Relaxed structures: P-3m1 Ta2C(01-11) on Fm-3m Ag(100)

3 cells of Ta2C(01-11) on 6 of Ag(100), with [11-2-3] along [011]; the film is strained by +0.5% and −4.9% in the plane and +1.7% along its normal. The learned potential PET-MAD placed the film on the substrate, for up to three pairs of terminations. DFT then relaxed up to 6 Å on each side of the interface, with the rest of the substrate held and the rest of the film rigid, and the same atoms of each slab alone.

The interface (36 Ag, 15 C and 30 Ta atoms), relaxed in r2SCAN+rVV10:
81
Lattice="-5.7737 0 0 -2.8869 -8.6606 0 0 0 35.84" pbc="T T F"
Ag -7.22 -7.216 6.785
Ag -4.333 -7.216 6.785
Ag -4.333 -4.329 6.785
Ag -1.446 -4.329 6.785
Ag -4.333 -1.442 6.785
Ag -1.446 -1.442 6.785
Ag -5.776 -5.774 8.792
Ag -2.889 -5.774 8.792
Ag -5.776 -2.887 8.792
Ag -2.889 -2.887 8.792
Ag -2.889 0 8.792
Ag -0.002 0 8.792
Ag -7.216 -7.215 10.838
Ag -4.33 -7.215 10.838
Ag -4.33 -4.329 10.838
Ag -1.443 -4.329 10.838
Ag -4.33 -1.442 10.838
Ag -1.443 -1.442 10.838
Ag -2.969 -8.656 12.907
Ag -5.745 -5.798 12.86
Ag -2.919 -5.772 12.897
Ag -5.737 -2.896 12.881
Ag -2.888 -2.914 12.886
Ag -2.938 -0.008 12.881
Ag -7.364 -7.197 14.888
Ag -7.058 -4.4 14.852
Ag -1.532 -1.543 14.906
Ag -4.384 -1.402 14.915
Ag -4.531 -7.242 15.038
Ag -4.163 -4.324 15.082
Ag -6.479 -8.487 17.103
Ag -2.897 -6.118 17.104
Ag -5.811 -5.556 17.087
Ag -2.117 -3.262 17.145
Ag -0.74 -0.27 17.143
Ag -5.029 -2.687 17.201
Ta -4.601 -7.366 19.309
Ta -3.653 -4.487 19.315
Ta -2.67 -1.595 19.316
C -6.482 -8.391 19.473
C -5.535 -5.506 19.465
C -4.561 -2.615 19.497
Ta -7.429 -6.526 19.714
Ta -6.474 -3.638 19.719
Ta -5.49 -0.744 19.741
Ta -6.269 -8.457 21.71
Ta -5.315 -5.574 21.703
Ta -4.35 -2.688 21.712
C -7.242 -6.589 21.876
C -6.28 -3.702 21.878
C -5.313 -0.814 21.889
Ta -3.403 -7.6 22.086
Ta -2.442 -4.717 22.084
Ta -1.478 -1.829 22.087
Ta -6.989 -6.654 24.057
Ta -6.027 -3.767 24.057
Ta -5.065 -0.88 24.057
C -3.159 -7.679 24.275
C -2.196 -4.793 24.275
C -1.234 -1.906 24.275
Ta -4.138 -5.82 24.496
Ta -3.176 -2.933 24.496
Ta -2.214 -0.047 24.496
Ta -2.916 -7.783 26.481
Ta -1.953 -4.896 26.481
Ta -0.991 -2.01 26.481
C -3.878 -5.899 26.68
C -2.916 -3.012 26.68
C -1.954 -0.125 26.68
Ta -5.801 -6.905 26.825
Ta -4.839 -4.018 26.825
Ta -3.876 -1.131 26.825
Ta -3.741 -5.942 28.811
Ta -2.779 -3.055 28.811
Ta -1.816 -0.169 28.811
Ta -7.467 -7.951 29.113
C -5.615 -6.941 29.139
Ta -6.505 -5.064 29.113
C -4.652 -4.054 29.139
Ta -5.543 -2.178 29.113
C -3.69 -1.167 29.139

The strained slab of P-3m1 Ta2C(01-11) alone (15 C and 30 Ta atoms), relaxed in r2SCAN+rVV10:
45
Lattice="-5.7737 0 0 -2.8869 -8.6606 0 0 0 23.04" pbc="T T F"
C -6.607 -8.501 6.618
C -5.644 -5.614 6.618
C -4.682 -2.728 6.618
Ta -4.718 -7.492 6.663
Ta -3.755 -4.605 6.663
Ta -2.793 -1.718 6.663
Ta -7.514 -6.623 6.977
Ta -6.552 -3.736 6.977
Ta -5.59 -0.85 6.977
Ta -6.366 -8.549 8.945
Ta -5.404 -5.662 8.945
Ta -4.441 -2.775 8.945
C -7.332 -6.676 9.132
C -6.37 -3.789 9.132
C -5.408 -0.902 9.132
Ta -3.486 -7.686 9.338
Ta -2.523 -4.799 9.338
Ta -1.561 -1.912 9.338
Ta -7.075 -6.74 11.303
Ta -6.112 -3.853 11.303
Ta -5.15 -0.967 11.303
C -3.244 -7.766 11.521
C -2.281 -4.879 11.521
C -1.319 -1.992 11.521
Ta -4.223 -5.907 11.742
Ta -3.261 -3.02 11.742
Ta -2.299 -0.133 11.742
Ta -3.001 -7.87 13.727
Ta -2.038 -4.983 13.727
Ta -1.076 -2.096 13.727
C -3.963 -5.986 13.926
C -3.001 -3.099 13.926
C -2.039 -0.212 13.926
Ta -5.886 -6.992 14.071
Ta -4.924 -4.105 14.071
Ta -3.962 -1.218 14.071
Ta -3.826 -6.029 16.057
Ta -2.864 -3.142 16.057
Ta -1.901 -0.255 16.057
Ta -7.552 -8.038 16.359
C -5.7 -7.028 16.384
Ta -6.59 -5.151 16.359
C -4.737 -4.141 16.384
Ta -5.628 -2.264 16.359
C -3.775 -1.254 16.384
